Relaxed structures: amorphous In82Hf18 oxide

A learned potential made each cell by melting and quenching, and DFT then relaxed it at 0 K.

A cell of the glass, with its volume free (Hf7In32O62), relaxed in r2SCAN+rVV10:
101
Lattice="11.0013 0 0 0 11.0013 0 0 0 11.0013" pbc="T T T"
In 5.291 0.509 0.037
O 4.666 4.06 0.058
O 4.438 9.649 0.084
O 1.24 0.66 0.17
In 2.598 2.242 0.261
O 1.778 8.589 0.326
In 8.541 1.395 0.408
O 7.193 6.05 0.387
O 9.737 7.521 0.506
In 3.408 5.494 0.848
Hf 8.839 4.79 0.917
O 9.391 10.457 1.007
Hf 0.652 6.933 1.115
O 4.74 7.138 1.197
O 6.774 1.262 1.474
O 4.114 1.547 1.51
O 7.019 8.502 1.506
O 9.496 2.908 1.571
O 2.023 3.655 1.704
In 3.465 8.788 1.713
In 0.398 10.64 1.705
In 5.559 3.18 1.944
O 10.519 5.398 2.094
Hf 8.888 8.703 2.117
O 2.112 6.34 2.324
Hf 6.438 6.466 2.361
O 7.317 4.492 2.5
O 0.04 8.498 2.572
O 2.247 10.303 2.63
In 0.225 3.071 2.658
O 4.735 5.024 2.715
O 8.476 6.937 3.023
O 5.201 10.39 3.256
O 0.117 1.036 3.357
In 6.976 0.482 3.464
In 3.498 0.772 3.457
In 2.709 4.725 3.629
O 3.412 8.119 3.684
O 8.473 9.92 3.729
O 5.861 2.264 3.858
O 3.1 2.641 4.129
In 10.337 6.122 4.149
O 6.045 7.493 4.083
In 1.521 8.828 4.163
O 8.51 1.587 4.416
In 7.692 3.481 4.426
O 0.718 4.195 4.401
Hf 4.747 9.131 4.805
O 1.154 6.929 5.022
Hf 10.093 0.502 5.13
O 9.062 4.829 5.145
O 3.294 10.48 5.277
In 7.95 8.662 5.378
O 0.374 9.913 5.429
O 3.65 5.078 5.474
In 4.56 2.986 5.593
In 5.545 6.064 5.59
O 6.288 4.199 5.734
O 9.663 7.539 5.706
O 6.246 9.658 6.054
O 4.288 7.664 6.328
In 0.833 3.389 6.364
In 2.52 6.595 6.546
O 8.982 10.286 6.463
O 10.786 1.608 6.572
O 5.176 1.324 6.7
O 7.062 7.11 6.675
O 2.667 2.374 6.855
In 8.789 5.918 6.929
In 10.871 8.809 7.143
In 3.408 0.324 7.22
O 10.336 4.354 7.607
O 1.916 4.938 7.648
O 7.959 2.182 7.685
In 5.757 8.407 7.79
O 1.572 7.768 8.058
O 5.082 4.01 8.23
In 8.423 0.165 8.266
O 1.737 10.604 8.262
In 6.001 2.115 8.4
O 9.972 7.107 8.353
O 4.282 9.735 8.37
O 7.735 4.963 8.452
In 3.161 3.465 8.576
Hf 9.003 3.488 8.907
O 10.146 9.974 8.88
In 0.467 5.678 8.979
In 0.536 0.921 9.201
O 7.291 8.975 9.248
O 5.158 6.956 9.287
In 2.631 9.061 9.437
O 4.124 1.602 9.591
O 9.657 1.604 9.625
O 1.468 2.874 9.584
In 6.108 5.102 9.746
O 6.963 0.7 9.76
In 9.17 8.37 9.773
O 10.008 4.801 10.29
O 7.752 3.436 10.64
O 1.683 5.97 10.643
In 5.971 8.181 10.763

A cell of the glass, with its volume free (Hf7In32O62), relaxed in r2SCAN+rVV10:
101
Lattice="11.2097 0 0 0 11.2097 0 0 0 11.2097" pbc="T T T"
O 9.371 8.382 0.188
Hf 7.25 3.39 0.34
O 0.437 6.743 0.343
Hf 2.461 0.798 0.517
In 0.345 8.954 0.472
In 7.315 8.937 0.614
In 5.662 0.541 0.738
O 2.556 5.034 0.703
O 9.258 3.245 0.834
O 2.388 8.3 0.823
In 4.65 5.617 0.862
O 6.434 7.093 0.865
O 0.719 10.851 1.252
O 1.001 2.147 1.473
O 6.714 2.039 1.816
O 7.076 10.561 1.801
O 3.784 11.185 1.793
O 6.272 4.565 1.947
Hf 1.847 6.753 2.072
O 9.159 5.704 2.194
O 3.853 6.55 2.477
O 3.941 2.623 2.615
In 7.159 6.3 2.647
O 0.346 8.248 2.592
In 2.117 3.527 2.693
O 0.697 5.114 2.732
Hf 0.135 0.516 2.948
O 9.607 1.319 2.898
In 9.585 3.627 2.852
In 7.626 0.714 3.338
In 9.955 7.259 3.346
O 8.068 8.101 3.314
In 5.774 3.214 3.508
In 3.671 0.809 3.775
O 1.409 1.677 3.927
O 7.9 3.059 4.08
O 2.007 7.095 4.143
O 5.745 1.137 4.326
O 6.118 6.363 4.434
O 10.948 10.373 4.419
O 2.824 4.478 4.455
In 4.046 6.842 4.558
O 10.557 3.742 4.656
In 1.23 8.927 4.68
O 2.698 10.41 4.652
In 0.87 5.157 4.977
In 6.85 8.706 4.974
O 7.872 10.559 4.971
O 10.724 6.795 5.256
O 4.826 8.66 5.341
O 5.458 3.825 5.523
O 3.438 1.859 5.684
In 9.034 3.045 5.908
In 1.229 1.65 6.027
In 9.58 10.696 6.077
In 6.578 5.496 6.303
In 5.639 1.667 6.424
Hf 3.437 3.853 6.381
O 3.663 5.925 6.427
O 10.327 1.378 6.469
O 1.413 3.698 6.617
O 7.517 7.576 6.581
O 2.058 8.4 6.592
In 3.533 9.989 6.569
O 8.529 4.907 6.724
In 9.398 6.8 6.893
O 7.608 2.052 7.077
O 10.125 8.985 7.087
O 5.236 11.008 7.24
O 1.655 11.186 7.249
O 4.58 2.882 7.798
O 5.662 5.958 8.092
In 0.694 8.405 8.087
Hf 3.783 6.746 8.239
O 4.228 8.758 8.403
O 8.128 10.551 8.362
In 6.136 9.758 8.605
In 8.377 1.348 8.832
O 2.977 4.832 8.91
O 10.177 7.032 8.855
In 0.908 0.356 9.097
O 1.962 7.217 9.194
In 9.232 8.967 9.214
O 10.261 1.276 9.638
O 7.288 8.25 9.609
O 0.011 9.659 9.649
In 4.025 3.142 9.691
In 6.521 6.31 9.909
O 1.719 2.059 10.108
O 11.088 4.545 10.135
Hf 1.57 5.521 10.229
O 7.082 1.822 10.347
O 4.415 6.893 10.313
O 2.475 10.614 10.297
O 8.057 5.098 10.539
In 3.72 8.936 10.611
O 5.528 4.307 10.655
O 5.584 9.994 10.708
O 4.177 1.673 11.038
In 10.998 2.671 10.985
In 9.746 6.104 11.018

A cell of the glass, with its volume free (Hf7In32O62), relaxed in r2SCAN+rVV10:
101
Lattice="11.1098 0 0 0 11.1098 0 0 0 11.1098" pbc="T T T"
In 4.346 5.089 0.024
O 10.274 5.316 0.035
O 2.267 2.685 0.255
In 8.204 5.176 0.348
O 8.963 9.506 0.344
In 0.83 4.129 0.422
O 5.219 0.407 0.652
O 6.195 5.246 0.94
In 10.21 0.997 1.033
O 8.203 1.219 1.017
Hf 10.865 9.041 0.985
Hf 3.884 2.132 1.253
O 1.453 7.995 1.262
Hf 7.276 8.936 1.335
O 2.759 0.348 1.383
O 7.903 7.122 1.569
O 5.944 2.538 1.858
O 4.062 4.292 1.96
In 4.204 10.218 2.235
O 0.164 2.125 2.416
O 0.969 4.864 2.432
O 8.233 4.589 2.471
O 10.946 10.505 2.455
O 10.085 7.846 2.607
O 5.651 8.825 2.612
In 7.105 1.019 2.743
Hf 6.127 4.367 2.779
In 0.828 6.872 2.998
O 7.946 10.172 3.009
In 1.579 0.647 3.187
O 3.237 2.193 3.275
Hf 8.463 6.431 3.413
O 2.615 9.827 3.531
O 5.351 0.219 3.673
In 10.909 3.668 3.716
In 2.872 4.466 3.683
O 2.777 6.621 3.75
O 6.605 6 4.044
In 9.84 9.493 4.051
O 7.001 2.403 4.336
O 4.826 4.162 4.539
O 9.942 5.511 4.49
In 6.404 9.573 4.548
In 4.848 1.949 4.782
O 8.228 8.143 4.797
O 0.601 8.154 4.771
Hf 2.868 8.36 4.774
O 1.421 4.022 5.131
O 1.432 0.944 5.228
O 9.907 2.885 5.298
O 4.7 8.806 5.391
O 9.834 11.02 5.398
In 8.414 1.467 5.661
In 5.491 5.668 5.934
O 7.02 11.024 6
Hf 9.524 4.554 6.375
O 3.864 1.818 6.519
In 1.837 2.542 6.55
O 7.701 5.327 6.522
O 3.518 6.579 6.52
O 2.229 9.156 6.576
In 0.502 10.877 6.586
In 8.14 7.553 6.81
In 0.653 7.708 6.86
O 9.977 6.605 7.118
O 6.097 7.277 7.208
O 8.304 2.875 7.286
In 4.055 8.472 7.492
O 10.768 9.356 7.611
O 5.208 4.274 7.672
O 0.498 1.409 7.964
In 7.119 10.794 8.042
O 10.383 4.262 8.171
In 3.144 5.398 8.243
O 2.49 3.472 8.326
In 7.119 4.354 8.413
O 5.459 9.612 8.422
In 4.354 2.349 8.498
O 1.321 6.55 8.456
O 8.07 8.842 8.471
O 8.876 0.436 8.941
In 9.696 2.362 8.871
O 6.064 1.181 9.025
In 10.333 6.124 9.223
O 3.243 0.717 9.291
In 6.371 7.636 9.332
In 9.795 9.731 9.395
O 7.933 6.115 9.474
O 4.596 6.401 9.521
O 3.126 8.883 9.481
In 1.43 1.231 9.972
O 7.985 3.422 10.099
In 4.488 10.39 10.092
O 10.866 7.999 10.222
In 1.935 7.509 10.353
O 10.837 2.391 10.638
O 4.815 3.07 10.552
O 2.303 5.486 10.744
O 0.191 10.726 10.832
In 6.681 1.946 10.865
O 6.012 8.906 10.939
